Relaxed structures: amorphous Ge50As20Te30

A learned potential made each cell by melting and quenching, and DFT then relaxed it at 0 K.

A cell of the glass, with its volume free (20 As, 50 Ge and 30 Te atoms), relaxed in r2SCAN+rVV10:
100
Lattice="14.1019 0 0 0 14.1019 0 0 0 14.1019" pbc="T T T"
As 3.512 0.514 0.105
As 11.237 8.056 0.337
Ge 5.885 13.701 0.325
Ge 2.312 7.782 0.39
As 7.735 5.196 0.546
Ge 14.01 9.851 0.645
Te 7.338 1.752 0.785
Ge 14.028 5.414 0.829
Ge 13.796 0.088 1.023
Ge 3.091 3.365 1.08
Ge 11.22 0.374 1.19
Te 10.387 11.977 1.213
Ge 9.68 6.364 1.381
Te 2.268 10.99 1.534
Te 11.284 4.265 1.621
Ge 4.422 7.246 1.619
Te 6.104 11.669 1.908
Ge 2.021 13.583 1.99
Te 0.405 7.557 2.435
Ge 12.52 10.95 2.444
Ge 9.259 1.224 2.526
Te 0.838 3.572 2.699
Te 4.545 4.911 2.868
Ge 8.772 9.727 3.383
Te 8.239 7.055 3.484
Te 4.745 8.771 3.716
Te 4.972 1.232 3.994
As 9.877 3.074 4.02
Ge 2.175 9.672 4.008
Ge 6.518 13.231 3.998
Te 11.439 9.149 4.062
Ge 2.12 5.443 4.233
As 8.925 13.523 4.159
Ge 2.798 13.931 4.365
Ge 13.116 0.742 4.466
Te 13.682 12.227 4.516
As 7.791 3.298 5.328
Ge 3.264 11.612 5.288
Ge 10.381 6.398 5.476
Ge 5.778 11.584 5.648
Te 12.729 4.788 5.747
Ge 1.226 1.225 5.752
Ge 9.071 1.251 5.815
Te 7.798 9.932 5.92
Ge 2.044 3.569 6.06
Ge 11.496 0.887 6.375
Te 5.408 5.998 6.408
Ge 11.954 10.595 6.425
Te 1.652 8.034 6.836
Ge 9.056 4.796 6.877
Ge 4.149 3.867 7.292
Ge 14.045 6.22 7.556
Te 10.391 8.266 7.553
As 2.233 11.885 7.555
Ge 12.623 2.692 7.676
As 5.573 1.97 7.835
Ge 0.263 10.2 7.763
Ge 8.5 0.161 8.019
Ge 1.88 0.276 7.99
Te 6.047 12.555 8.045
Te 10.866 12.946 7.981
Ge 7.188 5.533 8.234
As 1.01 4.146 8.307
Ge 10.522 3.716 8.538
As 4.612 8.871 8.894
Ge 12.311 7.255 8.961
Ge 4.002 11.279 9.16
As 3.147 4.909 9.301
Ge 3.831 1.16 9.397
Ge 6.617 3.444 9.475
Te 13.891 0.481 9.563
As 6.948 9.37 9.59
Te 8.912 2.104 9.956
Ge 11.096 5.509 10.098
Ge 7.241 7.017 10.143
Te 0.619 10.276 10.436
As 3.523 7.647 10.826
Ge 4.208 13.19 10.799
As 3.195 3.074 10.92
Ge 12.709 8.697 10.922
Te 10.573 10.242 11.112
Ge 9.242 6.448 11.342
As 5.474 3.695 11.68
Ge 5.45 6.282 11.658
As 12.632 4.783 11.846
Ge 6.397 10.068 11.938
Te 6.675 12.812 11.876
Ge 0.799 14.045 11.932
As 8.54 4.406 12.494
Te 3.923 9.584 12.62
Ge 9.589 8.437 12.695
As 2.781 12.78 12.699
Te 10.981 1.105 12.772
As 12.987 7.022 12.933
Ge 10.812 3.701 13.165
Te 13.224 12.414 13.162
Te 2.306 5.355 13.385
Te 0.52 2.034 13.517
Ge 6.242 7.073 13.948
As 7.598 9.198 13.9

A cell of the glass, with its volume free (20 As, 50 Ge and 30 Te atoms), relaxed in r2SCAN+rVV10:
100
Lattice="13.9832 0 0 0 13.9832 0 0 0 13.9832" pbc="T T T"
Ge 13.803 4.45 0.23
Te 12.805 11.54 0.349
Ge 11.31 1.475 0.417
As 1.867 2.938 0.504
Ge 13.221 0.057 0.947
Ge 10.183 11.762 0.98
Te 2.603 11.168 1.108
Te 7.598 3.402 1.241
Te 4.344 6.268 1.176
Te 8.594 8.36 1.263
As 9.458 0.146 1.423
As 12.03 3.306 1.836
Ge 12.204 7.033 1.796
Te 0.732 6.283 1.897
Ge 5.706 9.053 2.076
Te 6.573 11.793 2.13
Ge 6.273 0.761 2.23
Ge 10.388 5.257 2.266
Ge 9.878 10.122 2.894
Ge 1.961 2.849 2.976
Te 3.499 0.681 3.225
Ge 3.546 4.785 3.266
Ge 7.351 5.218 3.399
Te 13.61 13.552 3.427
Te 3.075 8.806 3.473
Te 12.338 9.096 3.491
Ge 2.355 12.146 3.698
Ge 10.111 0.464 3.856
Ge 11.857 2.365 4.067
As 5.53 3.577 4.064
Te 6.706 8.272 4.462
As 0.28 2.062 4.778
Ge 2.808 6.598 4.91
Ge 8.397 10.288 4.915
Te 7.764 0.587 5.11
Te 11.071 4.81 5.066
As 8.612 3.831 5.192
Te 10.931 12.371 5.241
Te 4.649 11.998 5.507
Ge 12.153 7.847 5.949
Ge 4.569 9.232 5.893
Ge 4.427 0.709 6.083
As 4.403 3.74 6.213
Te 0.579 4.394 6.216
As 1.121 10.019 6.207
As 0.885 7.565 6.259
As 4.663 6.373 6.509
Ge 8.49 12.359 6.469
Te 9.412 8.498 6.686
As 12.712 10.154 6.846
As 7.976 4.955 7.308
Te 12.292 1.194 7.649
Te 2.116 0.745 7.703
Ge 6.078 3.517 7.984
Ge 0.397 12.555 8.182
As 9.758 1.462 8.334
Ge 13.415 3.476 8.34
As 2.239 10.736 8.269
Te 6.202 0.874 8.496
Te 6.13 10.483 8.493
As 1.161 6.807 8.585
Ge 3.686 6.65 8.712
Ge 8.664 9.826 8.848
Ge 9.555 3.898 8.887
As 10.225 11.742 8.876
As 11.674 5.134 8.988
Te 12.32 9.496 9.42
Ge 0.982 9.078 9.599
Ge 3.837 0.593 9.731
Ge 4.825 4.65 9.843
Ge 4.866 8.577 9.81
Ge 1.036 3.1 10.292
Te 8.998 7.93 10.597
Ge 10.087 0.861 10.699
As 0.634 12.859 10.68
Ge 3.445 2.834 10.773
Ge 8.603 4.2 11.224
As 10.119 12.413 11.19
Ge 11.976 4.44 11.341
Ge 3.385 12.517 11.273
Ge 0.116 1.151 11.485
Ge 6.522 7.792 11.473
Ge 3.73 9.999 11.498
Ge 12.582 11.551 11.499
Ge 6.417 5.336 11.621
Te 0.474 5.37 11.616
Te 6.192 12.945 11.923
Te 8.01 1.804 11.981
Ge 11.841 1.983 11.982
Te 1.359 9.106 12.166
Te 10.2 5.595 12.851
Ge 4.068 2.636 13.194
As 5.321 9.169 13.227
Ge 9.298 10.107 13.203
Te 12.158 8.15 13.455
Ge 6.972 11.033 13.588
Ge 3 13.217 13.624
Ge 1.143 0.779 13.676
Ge 5.646 4.436 13.81
Ge 5.092 0.447 13.938

A cell of the glass, with its volume free (20 As, 50 Ge and 30 Te atoms), relaxed in r2SCAN+rVV10:
100
Lattice="14.0276 0 0 0 14.0276 0 0 0 14.0276" pbc="T T T"
As 5.441 1.745 0.062
As 13.452 6.44 0.071
As 3.369 12.79 0.086
Te 5.531 6.925 0.272
Ge 3.119 1.163 0.627
Ge 3.811 9.07 0.605
Te 10.83 9.659 0.715
Te 0.323 10.274 0.923
Te 13.133 0.494 0.98
Te 9.13 0.537 1.082
Ge 7.928 4.374 1.135
Ge 3.575 5.311 1.117
As 10.345 3.871 1.479
Ge 11.672 5.967 1.744
Ge 6.317 2.71 2.106
Te 1.998 7.109 2.16
As 2.262 12.593 2.343
Ge 7.104 6.339 2.401
Te 6.558 12.567 2.373
As 8.266 8.445 2.499
Ge 10.703 8.009 2.83
Te 13.457 4.341 2.874
As 3.243 0.738 3.036
Ge 4.384 4.032 3.066
As 7.59 0.826 3.203
Te 5.152 9.478 3.482
Ge 4.31 11.914 3.56
Ge 13.618 11.526 3.652
Te 10.87 11.659 3.905
As 1.208 1.6 4.147
Ge 5.34 6.007 4.134
Te 10.908 1.366 4.31
Ge 3.413 7.681 4.436
Te 13.877 8.879 4.402
Ge 2.579 3.578 4.799
Ge 12.084 3.567 4.981
Ge 11.216 9.135 5.094
Te 10.613 5.807 5.28
As 1.04 5.45 5.577
Ge 4.018 13.135 5.703
Te 5.574 1.278 5.932
Ge 1.874 9.803 6.015
Ge 1.812 0.128 6.064
Ge 11.03 13.268 6.097
Te 8.225 12.733 6.174
Te 0.167 12.176 6.422
Ge 5.51 5.255 6.48
Te 7.837 8.542 6.46
Ge 4.043 3.286 6.745
As 13.815 3.602 6.719
Te 7.701 4.359 7.549
Te 4.516 11.52 7.643
Ge 7.668 0.886 7.689
Ge 2.143 6.192 7.736
As 11.169 6.662 7.716
Ge 8.777 10.668 7.77
As 4.494 6.985 7.887
Ge 8.659 6.717 8.199
Te 11.371 10.664 8.173
Te 0.981 8.513 8.287
As 1.726 0.835 8.417
Te 10.561 2.44 8.429
Ge 12.221 4.484 8.391
As 12.489 0.612 8.741
Ge 3.116 2.809 8.982
Ge 3.19 13.081 9.317
Ge 10.666 12.971 9.526
Ge 1.782 4.799 9.742
Ge 6.874 13.64 9.74
Ge 5.348 5.597 9.888
Ge 3.053 9.538 10.116
Te 7.524 11.088 10.06
As 5.168 2.298 10.262
As 1.498 11.56 10.296
Ge 13.51 4.131 10.447
Te 7.141 7.587 10.38
Ge 12.9 1.724 10.903
Te 10.887 7.224 11.028
Ge 12.564 9.584 10.961
As 4.765 13.996 11.016
Ge 3.238 6.022 11.326
Te 8.495 0.936 11.386
Te 1.369 1.217 11.691
Te 11.24 11.859 12.041
Ge 12.315 5.291 12.288
Te 2.058 8.165 12.262
Ge 5.282 3.582 12.44
Ge 1.527 12.688 12.444
Ge 8.614 6.767 12.507
Te 5.2 10.316 12.482
Ge 7.91 4.227 12.584
Ge 11.353 1.184 12.884
As 2.936 4.269 13.038
As 10.655 3.624 13.082
Ge 7.6 11.164 13.086
Ge 12.906 8.722 13.367
Ge 7.114 13.823 13.436
Ge 13.445 12.365 13.582
Ge 1.04 2.533 14.018
Ge 8.368 8.85 14.018

A cell of the glass, with its volume free (20 As, 50 Ge and 30 Te atoms), relaxed in r2SCAN+rVV10:
100
Lattice="13.9985 0 0 0 13.9985 0 0 0 13.9985" pbc="T T T"
Te 12.689 10.888 0.019
Ge 10.978 8.628 0.061
Ge 9.101 12.741 0.083
Ge 11.185 1.76 0.204
Ge 4.231 4.624 0.415
Ge 9.634 4.774 0.525
As 9.069 10.304 0.589
Ge 6.572 10.538 0.613
As 6.66 13.042 0.564
Ge 0.445 9.064 1.053
Ge 5.209 6.908 1.158
Te 0.925 13.933 1.359
Ge 10.863 13.784 1.541
Ge 3.762 13.893 1.474
Te 12.613 3.4 1.793
As 7.776 1.555 1.944
As 4.114 2.612 1.988
Te 12.488 7.399 1.95
Ge 0.953 5.559 2.356
Ge 12.003 11.788 2.462
Te 3.015 7.303 2.636
As 5.531 9.366 2.565
Ge 6.761 5.615 2.848
Ge 9.8 10.642 2.934
Ge 0.439 1.923 2.991
Ge 6.336 3.187 3.028
Ge 1.297 10.282 3.084
Te 9.414 5.378 3.176
As 9.763 1.15 3.315
Ge 2.256 3.578 3.314
Ge 0.158 12.434 3.576
Ge 3.663 10.685 3.656
As 7.824 11.745 3.982
Te 4.025 13.223 4.137
Ge 11.137 3.144 4.522
As 10.046 8.838 4.571
Ge 6.255 8.893 4.929
Ge 9.103 13.529 5.015
Te 13.245 1.177 5.237
Ge 0.506 9.162 5.196
Te 5.918 6.306 5.263
Ge 11.913 10.406 5.424
Te 6.043 2.492 5.562
Te 12.757 5.523 5.74
As 8.252 10.077 5.817
Te 2.671 3.537 5.901
As 2.481 7.664 5.925
As 4.062 9.6 5.906
Ge 0.144 3.394 6.488
Ge 7.953 4.594 6.548
Ge 7.991 1.002 6.622
Te 1.149 11.73 6.66
Te 10.777 12.607 6.699
Te 10.021 2.609 7.266
Ge 3.761 11.747 7.573
Te 9.294 6.854 7.859
Te 11.738 9.505 7.931
Te 4.41 0.44 8.068
Ge 11.434 5.214 8.197
Ge 4.436 5.648 8.186
Ge 1.638 8.058 8.239
Ge 0.198 10.03 8.375
Ge 6.96 13.643 8.514
Ge 6.952 11.022 8.82
As 13.551 2.928 8.863
Te 6.59 4.057 8.887
Te 5.57 8.006 8.995
As 13.637 6.817 9.111
As 0.96 1.178 9.857
Ge 3.312 2.122 9.908
Ge 3.215 8.867 9.962
Ge 0.579 4.807 10.061
Ge 8.223 5.83 10.139
Ge 3.325 11.357 10.068
Te 9.083 10.572 10.416
Te 3.137 4.939 10.6
Te 7.749 0.823 10.838
Te 10.059 4.05 10.854
As 5.604 11.299 10.927
Te 11.87 13.238 10.914
Te 0.072 10.413 10.969
Ge 13.605 7.838 11.368
Ge 9.434 12.833 11.608
As 11.214 7.598 11.818
As 11.995 1.672 11.876
Ge 2.044 12.582 11.932
Ge 6.536 6.74 11.973
As 3.503 7.558 11.994
As 0.398 1.82 12.233
Ge 5.93 13.379 12.206
Te 3.781 0.874 12.307
Ge 13.873 4.299 12.375
Te 6.043 3.978 12.619
Ge 5.306 9.499 12.683
Ge 11.495 5.292 12.758
Ge 1.339 7.569 13.154
Ge 8.761 2.524 13.785
As 1.601 5.217 13.946
Te 8.466 7.039 13.947
Te 3.26 11.079 13.882

A cell of the glass, with its volume free (20 As, 50 Ge and 30 Te atoms), relaxed in r2SCAN+rVV10:
100
Lattice="13.9438 0 0 0 13.9438 0 0 0 13.9438" pbc="T T T"
Ge 0.564 0.19 0.142
Ge 12.396 4.469 0.081
Ge 0.63 8.39 0.353
As 4.77 8.667 0.416
Te 2.629 5.116 0.569
Te 10.781 13.208 0.744
Ge 13.272 2.248 0.89
As 6.449 0.501 0.955
Te 9.387 3.045 1.319
Ge 1.335 12.064 1.43
Te 6.651 6.991 1.458
Ge 4.115 0.657 1.612
As 12.986 6.263 1.673
Ge 10.121 9.558 2.034
Ge 1.284 3.355 2.089
Te 7.706 10.795 2.286
Ge 9.449 0.721 2.632
Ge 10.601 5.839 2.596
Ge 11.336 11.586 2.686
Ge 11.622 2.007 2.752
Te 3.607 12.28 2.805
Te 0.587 8.73 3.207
Te 3.549 2.599 3.29
Ge 13.753 11.277 3.302
Ge 3.637 8.942 3.374
Ge 0.146 4.994 3.516
Ge 6.403 8.729 3.468
Te 13.885 0.565 3.918
Te 3.871 6.228 4.089
Te 10.844 8.194 4.157
As 6.701 0.128 4.414
Te 11.731 4.123 4.442
As 7.423 2.538 4.628
Ge 10.387 12.322 4.929
Ge 2.511 0.031 5.022
Ge 8.294 8.16 5
Te 7.798 5.569 5.081
Ge 1.584 5.804 5.391
Ge 3.545 9.775 5.747
As 13.693 11.559 5.861
As 8.463 13.496 6.014
Ge 12.35 13.648 5.955
As 9.372 1.836 6.075
Te 5.916 10.871 6.209
Ge 2.174 11.761 6.298
Ge 5.529 6.377 6.364
Te 4.999 0.463 6.498
Ge 0.906 7.908 6.596
Ge 6.266 2.761 6.858
Ge 10.326 10.831 6.921
Ge 2.457 4.102 7.064
As 12.587 9.778 7.132
Ge 8.663 8.928 7.333
Te 1.955 1.517 7.499
Te 10.385 6.837 7.481
As 3.293 8.076 7.483
Ge 13.276 1.229 7.916
Te 12.631 3.809 7.902
As 4.792 4.464 7.855
Ge 6.346 8.254 8.208
As 8.211 2.135 8.309
Ge 5.238 12.388 8.364
Te 10.505 12.867 8.624
As 2.642 12.127 8.652
Ge 0.267 7.145 8.902
Ge 7.827 13.529 8.919
Ge 0.984 4.742 9.013
Ge 2.888 9.759 9.224
As 13.384 10.789 9.297
Ge 10.305 3.756 9.521
Ge 11.838 7.355 9.539
Te 7.369 6.126 9.631
Te 4.734 1.47 10.294
Ge 13.343 1.375 10.463
As 0.886 9.004 10.455
Ge 11.608 9.579 10.537
Te 5.196 9.933 10.552
Te 9.078 10.295 10.565
Te 3.64 5.95 10.825
As 1.083 3.244 11.028
Ge 11.338 5.527 11.026
Ge 7.137 2.359 11.255
Te 10.996 1.909 11.36
Te 13.883 13.104 11.74
Ge 3.716 13.228 11.738
Te 8.147 13.841 11.756
As 13.619 4.993 11.96
Ge 5.097 7.724 12.079
As 7.29 6.672 12.172
Ge 3.64 3.192 12.483
Ge 1.536 6.629 12.503
Ge 8.314 8.905 12.649
Ge 5.966 12.867 12.979
Te 12.299 9.697 13.139
As 10.307 5.619 13.229
Te 2.289 10.555 13.439
As 2.841 0.923 13.521
Te 6.212 2.915 13.82
Ge 6.566 10.422 13.786
Ge 10.306 8.121 13.909

A cell of the glass, with its volume free (20 As, 50 Ge and 30 Te atoms), relaxed in r2SCAN+rVV10:
100
Lattice="14.0126 0 0 0 14.0126 0 0 0 14.0126" pbc="T T T"
Ge 10.938 4.845 0.172
Ge 8.206 9.978 0.233
Te 2.686 2.535 0.567
Ge 8.381 7.591 0.798
As 3.194 8.533 0.907
Ge 8.782 1.379 0.989
Ge 12.757 1.923 1.039
As 6.54 4.044 1.006
Ge 10.776 7.151 1.11
Te 10.299 11.33 1.084
Ge 5.069 12.717 1.337
Te 2.584 11.943 1.44
Te 0.203 5.965 1.479
Ge 3.025 6.077 1.531
Ge 10.615 2.89 1.714
Ge 6.57 10.847 1.797
Te 13.379 13.526 1.91
Ge 0.606 3.325 1.954
Ge 4.787 2.698 2.156
As 5.188 8.913 2.443
Te 13.859 9.81 2.392
As 6.875 6.883 2.687
Ge 5.325 0.43 3.038
Ge 1.797 0.024 3.117
As 7.709 0.962 3.177
As 10.858 6.46 3.501
Ge 0.067 7.541 3.685
As 3.74 10.214 4.024
Ge 7.478 11.317 4.068
Te 10.537 3.264 4.333
Te 2.399 6.411 4.29
Ge 8.718 7.264 4.364
Te 1.041 2.982 4.529
Ge 7.661 3.183 4.544
Te 4.742 3.638 4.594
Ge 12.241 13.199 4.552
As 8.824 13.302 4.562
As 12.723 1.778 4.983
Ge 8.995 9.639 5.088
Te 11.517 10.171 5.092
Te 0.8 12.362 5.201
Ge 12.165 7.531 5.36
Ge 5.383 11.405 5.417
Ge 4.988 13.89 5.482
Ge 3.39 8.417 5.619
As 5.619 7.534 6.087
Ge 7.306 13.997 6.434
Te 8.594 5.889 6.636
As 8.156 2.24 6.852
Te 1.266 9.09 7.011
Ge 3.609 1.244 7.112
Ge 1.257 0.078 7.198
Ge 6.061 9.714 7.17
Ge 13.158 1.371 7.392
Te 13.109 5.333 7.53
Te 11.161 13.691 7.538
Te 8.651 9.874 7.689
Ge 10.524 7.466 7.751
Te 5.905 2.958 7.982
As 3.039 5.441 8.059
Ge 5.093 6.775 8.365
Ge 1.073 6.879 8.46
Ge 7.044 12.603 8.585
Te 4.347 13.296 8.896
Ge 13.615 3.178 9.109
Te 4.734 9.183 9.335
Ge 6.963 5.452 9.436
Te 12.138 9.951 9.358
Te 0.595 13.28 9.679
Ge 11.962 12.663 9.891
Ge 10.298 6.434 10.102
Te 8.285 0.407 10.307
Ge 5.674 1.379 10.257
Ge 1.013 10.334 10.32
Te 1.868 2.494 10.368
As 9.782 3.989 10.383
Ge 3.2 4.745 10.387
As 8.1 7.463 10.684
Ge 0.443 7.817 10.695
Ge 12.075 3.252 11.075
As 5.476 4.237 11.199
Ge 12.32 6.809 11.567
Te 7.657 10.474 11.718
Te 3.474 10.903 11.833
Ge 11.179 10.624 11.901
Te 2.269 6.502 12.156
Ge 7.663 13.004 12.471
Te 12.646 1.107 12.556
As 9.069 4.243 12.701
Ge 4.368 8.319 12.705
Te 13.915 11.238 12.68
As 12.962 4.764 12.759
Ge 7.739 6.346 12.787
Ge 2.186 12.965 12.937
Te 5.291 0.126 13.165
Ge 7.288 2.439 13.264
As 5.466 5.549 13.292
As 11.963 8.476 13.315
As 9.768 13.498 13.707
Ge 0.429 8.9 13.966
